Relaxed structures: In0.25Al0.25Ga0.5P/Al0.6875Ga0.3125As0.4375P0.5625 on GaAs0.5P0.5(001)

Each layer is strained to the substrate's lattice, and an alloy is one quasirandom cell.

Bulk In0.25Al0.25Ga0.5P, strained in its (001) plane (4 Al, 8 Ga, 4 In and 16 P atoms), relaxed in r2SCAN+rVV10:
32
Lattice="7.839 0 0 0 7.839 0 0 0 11.1248" pbc="T T T"
Ga 3.932 0.018 0.675
In 7.814 0.01 0.674
Ga 3.932 3.904 0.669
Ga 7.823 3.898 0.656
P 1.969 3.829 1.972
P 2.063 0.095 2.061
P 5.864 3.917 2.054
P 5.761 7.836 2.149
Ga 2.015 1.984 3.439
Al 5.833 1.978 3.445
In 2.017 5.859 3.453
Al 5.82 5.858 3.451
P 0.007 1.961 4.681
P 7.739 5.879 4.772
P 3.922 1.974 4.89
P 4.017 5.87 4.985
Al 3.932 0.02 6.297
In 7.827 0.024 6.283
Ga 3.932 3.901 6.29
In 7.827 3.896 6.281
P 2.052 0.001 7.739
P 2.063 3.918 7.713
P 5.774 3.91 7.735
P 5.785 0.013 7.76
Ga 2.009 1.976 9.065
Ga 5.836 1.978 9.065
Ga 2.01 5.862 9.071
Al 5.837 5.865 9.07
P 7.83 2.046 10.325
P 0.002 5.783 10.347
P 3.934 1.961 10.451
P 3.922 5.881 10.476

A superlattice of the two layers (24 Al, 12 As, 18 Ga, 6 In and 36 P atoms), relaxed in r2SCAN:
96
Lattice="7.839 0 0 0 7.839 0 0 0 33.3219" pbc="T T T"
In 7.812 0.017 0.745
Ga 3.924 3.935 0.655
Ga 7.824 3.899 0.731
Ga 3.925 7.821 0.662
P 1.988 3.834 2.004
P 2.082 0.092 2.087
P 5.838 3.922 2.075
P 5.735 7.831 2.168
Ga 2.035 1.982 3.462
Al 5.819 1.976 3.459
In 2.023 5.861 3.485
Al 5.812 5.858 3.475
P 0.007 1.96 4.683
P 7.736 5.879 4.789
P 3.928 1.972 4.921
P 4.02 5.871 5.015
Al 3.935 0.019 6.319
In 7.828 0.028 6.296
Ga 3.936 3.9 6.31
In 7.828 3.892 6.294
P 2.067 3.916 7.727
P 2.055 0.002 7.755
P 5.786 0.013 7.777
P 5.775 3.91 7.751
Ga 2.018 1.976 9.081
Ga 5.835 1.978 9.079
Ga 2.018 5.861 9.084
Al 5.835 5.865 9.082
P 7.833 2.047 10.322
P 0.004 5.78 10.341
P 3.941 1.96 10.477
P 3.928 5.881 10.502
Ga 3.94 0.018 11.833
In 7.815 0.007 11.781
Ga 3.94 3.902 11.825
Ga 7.824 3.898 11.768
P 1.948 3.826 13.096
P 2.042 0.097 13.187
P 5.895 3.918 13.195
P 5.795 7.837 13.289
Ga 1.969 1.984 14.563
Al 5.873 1.978 14.586
In 1.973 5.857 14.568
Al 5.867 5.859 14.59
P 0.013 1.963 15.928
P 3.91 1.984 15.938
P 4.009 5.863 16.033
P 7.752 5.88 16.006
Al 0.028 0.012 17.306
Al 3.893 0.023 17.295
Al 0.023 3.911 17.305
Al 3.896 3.902 17.326
As 5.874 0.023 18.714
P 1.957 3.925 18.673
As 5.882 3.9 18.726
P 1.966 7.837 18.678
Al 1.958 1.97 20.02
Al 1.997 5.872 20.04
Ga 5.841 5.882 20.138
Al 5.877 1.96 20.16
As 0.036 1.971 21.518
As 3.878 1.967 21.514
As 0.027 5.873 21.491
P 3.89 5.872 21.474
Ga 3.903 3.978 22.904
Ga 0.05 7.831 22.92
Al 3.868 7.782 22.867
Ga 0.009 3.932 22.958
P 1.972 3.937 24.281
P 5.86 3.938 24.275
P 1.976 7.82 24.275
As 5.862 7.823 24.273
Al 2.001 1.957 25.592
Al 5.832 2.001 25.641
Ga 1.96 5.879 25.632
Al 5.879 5.841 25.685
As 0.017 1.966 27.014
P 3.896 1.958 27.002
P 0.024 5.872 27.003
P 3.896 5.88 26.995
Al 3.86 3.927 28.326
Al 3.873 7.83 28.35
Al 0.059 3.974 28.403
Al 0.049 7.783 28.394
As 5.847 3.946 29.723
P 1.993 3.938 29.764
P 1.976 7.818 29.778
As 5.867 7.808 29.76
Al 1.974 1.969 31.092
Al 5.866 1.975 31.122
Al 2.023 5.867 31.155
Ga 5.808 5.858 31.227
As 7.836 2.048 32.496
As 0.014 5.79 32.542
As 3.923 1.956 32.552
P 3.897 5.88 32.617
